Relaxed structures: P6/mmm LaZn5(0001) on P-3m1 HfTe2(0001)

4 cells of LaZn5(0001) on 7 of HfTe2(0001), with [2-1-10] along [5-4-10]; the film is strained by −3.1% and −3.1% in the plane and +2.7% along its normal. The learned potential PET-MAD placed the film on the substrate, for up to three pairs of terminations. DFT then relaxed up to 6 Å on each side of the interface, with the rest of the substrate held and the rest of the film rigid, and the same atoms of each slab alone.

The interface (14 Hf, 12 La, 28 Te and 60 Zn atoms), relaxed in r2SCAN+rVV10:
114
Lattice="-1.982 10.2989 0 -7.9281 -6.8659 0 0 0 38.4" pbc="T T F"
Te -7.931 -2.292 7.223
Te -3.967 -2.292 7.223
Te -5.949 1.141 7.223
Te -1.985 1.141 7.223
Te -7.931 4.574 7.223
Te -3.967 4.574 7.223
Te -1.985 8.007 7.223
Hf -5.95 -3.442 8.977
Hf -7.932 -0.009 8.977
Hf -3.968 -0.009 8.977
Hf -5.95 3.424 8.977
Hf -1.986 3.424 8.977
Hf -3.968 6.857 8.977
Hf -1.986 10.29 8.977
Te -7.932 -4.578 10.724
Te -5.95 -1.145 10.724
Te -1.986 -1.145 10.724
Te -7.932 2.288 10.724
Te -3.968 2.288 10.724
Te -5.95 5.721 10.724
Te -1.986 5.721 10.724
Te -5.946 1.162 13.933
Te -3.982 4.555 13.925
Te -1.986 8.016 13.936
Te -7.915 -2.324 13.998
Te -4.036 -2.285 13.996
Te -2.017 1.154 13.953
Te -7.936 4.636 13.99
Hf -7.9 0.002 15.64
Hf -0.02 0.026 15.642
Hf -3.991 6.835 15.609
Hf -4 0.021 15.688
Hf -5.957 3.438 15.673
Hf -2.011 3.421 15.692
Hf -5.97 -3.422 15.827
Te -2.006 -1.205 17.367
Te -7.974 2.316 17.395
Te -1.949 5.771 17.363
Te -7.998 -4.623 17.547
Te -3.984 2.304 17.492
Te -5.892 5.695 17.524
Te -5.962 -1.081 17.581
La -5.961 -3.525 20.094
La -3.281 4.96 20.153
La -1.736 -0.103 20.349
La -6.924 1.32 20.304
Zn -4.649 -0.748 20.54
Zn -3.927 1.983 20.49
Zn -1.084 2.91 20.542
Zn -4.963 7.462 20.544
Zn -2.001 7.704 20.52
Zn -8.249 -1.455 20.57
Zn -8.673 3.779 20.564
Zn -6.181 4.28 20.567
Zn -7.904 -5.316 22.528
Zn -6.435 -1.075 22.481
Zn -5.469 5.82 22.516
Zn -9.411 2.378 22.588
Zn -2.481 2.375 22.619
Zn -4.965 3.227 22.557
Zn -3.469 7.535 22.627
Zn -8.386 -2.778 22.713
Zn -3.983 -1.922 22.703
Zn -8.888 -0.165 22.667
Zn -4.483 0.669 22.652
Zn -7.436 4.098 22.76
La -5.938 -3.629 24.719
La -1.985 -0.19 24.678
La -6.931 1.523 24.698
La -2.977 4.965 24.666
Zn -7.918 -1.344 24.766
Zn -4.967 -0.763 24.763
Zn -3.969 2.104 24.752
Zn -0.982 2.674 24.763
Zn -8.943 3.803 24.765
Zn -5.921 4.405 24.763
Zn -4.956 7.225 24.759
Zn -1.981 7.835 24.763
Zn -7.927 -5.338 26.886
Zn -8.421 -2.767 26.886
Zn -3.963 -1.905 26.886
Zn -6.442 -1.047 26.885
Zn -8.918 -0.188 26.886
Zn -4.457 0.666 26.886
Zn -9.412 2.383 26.886
Zn -2.478 2.386 26.885
Zn -4.954 3.244 26.886
Zn -7.433 4.102 26.885
Zn -5.448 5.816 26.886
Zn -3.469 7.535 26.885
La -5.948 -3.624 29.037
Zn -7.932 -1.335 28.999
Zn -4.957 -0.763 29.001
La -1.984 -0.191 29.037
La -6.939 1.525 29.037
Zn -3.968 2.098 28.999
Zn -0.994 2.67 29.001
Zn -8.923 3.815 28.999
Zn -5.949 4.386 29.001
La -2.975 4.958 29.037
Zn -4.959 7.248 28.999
Zn -1.984 7.819 29.001
Zn -7.925 -5.336 31.244
Zn -8.424 -2.765 31.241
Zn -3.961 -1.904 31.244
Zn -6.443 -1.048 31.241
Zn -8.916 -0.187 31.244
Zn -4.46 0.668 31.241
Zn -9.415 2.384 31.241
Zn -2.479 2.385 31.241
Zn -4.952 3.246 31.244
Zn -7.434 4.102 31.241
Zn -5.451 5.817 31.241
Zn -3.47 7.535 31.241

The strained slab of P6/mmm LaZn5(0001) alone (12 La and 60 Zn atoms), relaxed in r2SCAN+rVV10:
72
Lattice="-1.982 10.2989 0 -7.9281 -6.8659 0 0 0 24" pbc="T T F"
La -5.961 -3.618 6.615
Zn -7.941 -1.324 6.6
Zn -4.972 -0.762 6.6
La -1.997 -0.185 6.615
La -6.952 1.532 6.615
Zn -3.977 2.109 6.6
Zn -1.008 2.67 6.6
Zn -8.932 3.826 6.6
Zn -5.963 4.387 6.6
La -2.988 4.965 6.615
Zn -4.968 7.259 6.6
Zn -1.999 7.82 6.6
Zn -7.943 -5.335 8.771
Zn -8.439 -2.76 8.758
Zn -3.979 -1.901 8.771
Zn -6.457 -1.044 8.771
Zn -8.934 -0.185 8.771
Zn -4.475 0.673 8.758
Zn -9.43 2.39 8.758
Zn -2.493 2.389 8.771
Zn -4.97 3.248 8.771
Zn -7.448 4.106 8.771
Zn -5.466 5.823 8.758
Zn -3.484 7.539 8.771
La -5.961 -3.619 10.895
Zn -7.946 -1.337 10.906
Zn -4.968 -0.751 10.906
La -1.997 -0.186 10.895
La -6.952 1.531 10.895
Zn -3.982 2.096 10.906
Zn -1.004 2.682 10.906
Zn -8.937 3.813 10.906
Zn -5.959 4.398 10.906
La -2.988 4.964 10.895
Zn -4.973 7.246 10.906
Zn -1.995 7.831 10.906
Zn -7.943 -5.334 13.048
Zn -8.437 -2.763 13.048
Zn -3.979 -1.901 13.048
Zn -6.457 -1.043 13.047
Zn -8.934 -0.185 13.048
Zn -4.473 0.67 13.048
Zn -9.428 2.387 13.048
Zn -2.494 2.39 13.047
Zn -4.97 3.248 13.048
Zn -7.449 4.106 13.047
Zn -5.464 5.82 13.048
Zn -3.485 7.539 13.047
La -5.963 -3.62 15.199
Zn -7.947 -1.331 15.161
Zn -4.973 -0.759 15.163
La -1.999 -0.187 15.199
La -6.954 1.529 15.199
Zn -3.983 2.102 15.161
Zn -1.009 2.674 15.163
Zn -8.938 3.819 15.161
Zn -5.964 4.39 15.163
La -2.99 4.962 15.199
Zn -4.974 7.252 15.161
Zn -2 7.823 15.163
Zn -7.94 -5.332 17.406
Zn -8.439 -2.761 17.403
Zn -3.976 -1.899 17.406
Zn -6.459 -1.044 17.403
Zn -8.931 -0.183 17.406
Zn -4.475 0.672 17.403
Zn -9.43 2.388 17.403
Zn -2.494 2.389 17.403
Zn -4.967 3.25 17.406
Zn -7.45 4.106 17.403
Zn -5.466 5.821 17.403
Zn -3.486 7.539 17.403

The interface (14 Hf, 12 La, 28 Te and 60 Zn atoms), relaxed in r2SCAN+rVV10:
114
Lattice="-1.982 10.2989 0 -7.9281 -6.8659 0 0 0 38.4" pbc="T T F"
Te -7.931 -2.292 7.317
Te -3.967 -2.292 7.317
Te -5.949 1.141 7.317
Te -1.985 1.141 7.317
Te -7.931 4.574 7.317
Te -3.967 4.574 7.317
Te -1.985 8.007 7.317
Hf -5.95 -3.442 9.072
Hf -7.932 -0.009 9.072
Hf -3.968 -0.009 9.072
Hf -5.95 3.424 9.072
Hf -1.986 3.424 9.072
Hf -3.968 6.857 9.072
Hf -1.986 10.29 9.072
Te -7.932 -4.578 10.819
Te -5.95 -1.145 10.819
Te -1.986 -1.145 10.819
Te -7.932 2.288 10.819
Te -3.968 2.288 10.819
Te -5.95 5.721 10.819
Te -1.986 5.721 10.819
Te -7.925 -2.294 14.098
Te -3.974 -2.301 14.102
Te -5.937 1.141 14.074
Te -1.991 1.133 14.093
Te -7.941 4.601 14.085
Te -3.989 4.568 14.086
Te -1.996 7.987 14.068
Hf -5.946 -3.42 15.842
Hf -7.916 0.017 15.795
Hf -3.962 -0.016 15.818
Hf -9.894 3.391 15.793
Hf -5.994 3.414 15.809
Hf -1.997 3.433 15.783
Hf -3.964 6.839 15.824
Te -7.943 -4.599 17.573
Te -1.979 -1.167 17.574
Te -5.938 -1.134 17.62
Te -7.939 2.272 17.572
Te -3.967 2.292 17.596
Te -5.948 5.701 17.605
Te -1.961 5.709 17.574
Zn -4.277 -3.576 20.298
Zn -4.652 -1.035 20.329
Zn -7.2 -0.168 20.283
Zn -5.22 1.513 20.286
Zn -0.755 2.381 20.299
Zn -3.219 3.28 20.322
Zn -5.706 4.092 20.328
Zn -1.203 4.946 20.266
Zn -1.75 7.53 20.349
Zn -4.203 8.334 20.278
Zn -2.179 10.094 20.316
Zn -6.177 -5.345 20.386
La -7.634 2.373 22.388
Zn -7.655 -5.625 22.533
La -6.704 -2.78 22.496
Zn -8.714 -0.482 22.516
Zn -5.684 0.033 22.51
La -2.697 0.662 22.489
Zn -4.648 2.934 22.519
Zn -1.758 3.547 22.53
Zn -6.69 5.253 22.537
La -3.749 5.829 22.47
Zn -2.708 8.666 22.533
Zn -3.728 -2.171 22.552
Zn -7.183 -0.192 24.628
Zn -0.236 -0.199 24.637
Zn -5.197 1.513 24.621
Zn -0.727 2.39 24.644
Zn -5.692 4.087 24.628
Zn -4.193 -3.632 24.651
Zn -2.226 -1.891 24.662
Zn -4.713 -1.059 24.67
Zn -3.218 3.221 24.667
Zn -8.165 4.943 24.657
Zn -1.253 4.962 24.65
Zn -1.73 7.529 24.657
Zn -7.678 -5.633 26.78
La -6.684 -2.771 26.781
Zn -3.714 -2.2 26.78
Zn -8.669 -0.483 26.78
Zn -5.691 0.089 26.781
La -2.72 0.662 26.781
La -7.675 2.379 26.781
Zn -4.705 2.95 26.78
Zn -1.727 3.522 26.781
Zn -6.682 5.238 26.781
La -3.711 5.812 26.781
Zn -2.718 8.671 26.781
Zn -6.189 -5.347 28.931
Zn -4.214 -3.626 28.936
Zn -2.225 -1.914 28.931
Zn -4.705 -1.052 28.934
Zn -7.18 -0.198 28.931
Zn -0.25 -0.193 28.936
Zn -5.205 1.524 28.936
Zn -0.741 2.381 28.934
Zn -3.216 3.235 28.931
Zn -5.696 4.097 28.934
Zn -1.241 4.957 28.936
Zn -1.732 7.53 28.934
Zn -7.67 -5.626 31.074
La -6.681 -2.768 31.101
Zn -3.706 -2.193 31.074
Zn -8.661 -0.477 31.074
Zn -5.692 0.092 31.081
La -2.717 0.665 31.101
La -7.672 2.381 31.101
Zn -4.697 2.956 31.074
Zn -1.727 3.525 31.081
Zn -6.683 5.242 31.081
La -3.708 5.814 31.101
Zn -2.718 8.675 31.081

The strained slab of P6/mmm LaZn5(0001) alone (12 La and 60 Zn atoms), relaxed in r2SCAN+rVV10:
72
Lattice="-1.982 10.2989 0 -7.9281 -6.8659 0 0 0 24" pbc="T T F"
Zn -4.211 -3.629 6.517
Zn -0.244 -0.197 6.517
Zn -5.198 1.519 6.518
Zn -1.239 4.954 6.518
Zn -6.19 -5.346 6.553
Zn -2.226 -1.913 6.554
Zn -4.704 -1.055 6.553
Zn -7.181 -0.197 6.554
Zn -0.74 2.378 6.554
Zn -3.217 3.236 6.553
Zn -5.695 4.094 6.554
Zn -1.731 7.527 6.553
Zn -7.667 -5.617 8.822
La -6.689 -2.771 8.773
Zn -3.709 -2.182 8.822
Zn -8.663 -0.463 8.822
Zn -5.697 0.07 8.822
La -2.719 0.659 8.774
La -7.673 2.377 8.772
Zn -4.693 2.967 8.822
Zn -1.739 3.505 8.822
Zn -6.693 5.223 8.822
La -3.714 5.812 8.775
Zn -2.723 8.653 8.822
Zn -4.207 -3.631 10.939
Zn -0.243 -0.198 10.939
Zn -5.198 1.519 10.938
Zn -1.233 4.952 10.938
Zn -6.189 -5.347 10.96
Zn -2.225 -1.914 10.958
Zn -4.702 -1.055 10.96
Zn -7.18 -0.197 10.959
Zn -0.738 2.378 10.958
Zn -3.216 3.235 10.961
Zn -5.693 4.094 10.958
Zn -1.729 7.527 10.96
Zn -7.677 -5.634 13.089
La -6.683 -2.772 13.089
Zn -3.713 -2.201 13.089
Zn -8.668 -0.485 13.089
Zn -5.691 0.087 13.09
La -2.719 0.661 13.089
La -7.674 2.377 13.089
Zn -4.704 2.948 13.089
Zn -1.727 3.52 13.09
Zn -6.682 5.237 13.09
La -3.71 5.81 13.089
Zn -2.718 8.67 13.09
Zn -6.188 -5.349 15.24
Zn -4.213 -3.627 15.244
Zn -2.224 -1.916 15.24
Zn -4.705 -1.054 15.242
Zn -7.179 -0.199 15.24
Zn -0.249 -0.194 15.244
Zn -5.204 1.522 15.244
Zn -0.741 2.379 15.242
Zn -3.215 3.234 15.24
Zn -5.696 4.096 15.242
Zn -1.24 4.955 15.244
Zn -1.732 7.529 15.242
Zn -7.669 -5.628 17.383
La -6.68 -2.769 17.41
Zn -3.705 -2.195 17.383
Zn -8.66 -0.478 17.383
Zn -5.691 0.091 17.389
La -2.716 0.664 17.41
La -7.671 2.38 17.41
Zn -4.696 2.955 17.383
Zn -1.727 3.524 17.389
Zn -6.682 5.24 17.389
La -3.707 5.813 17.41
Zn -2.718 8.673 17.389
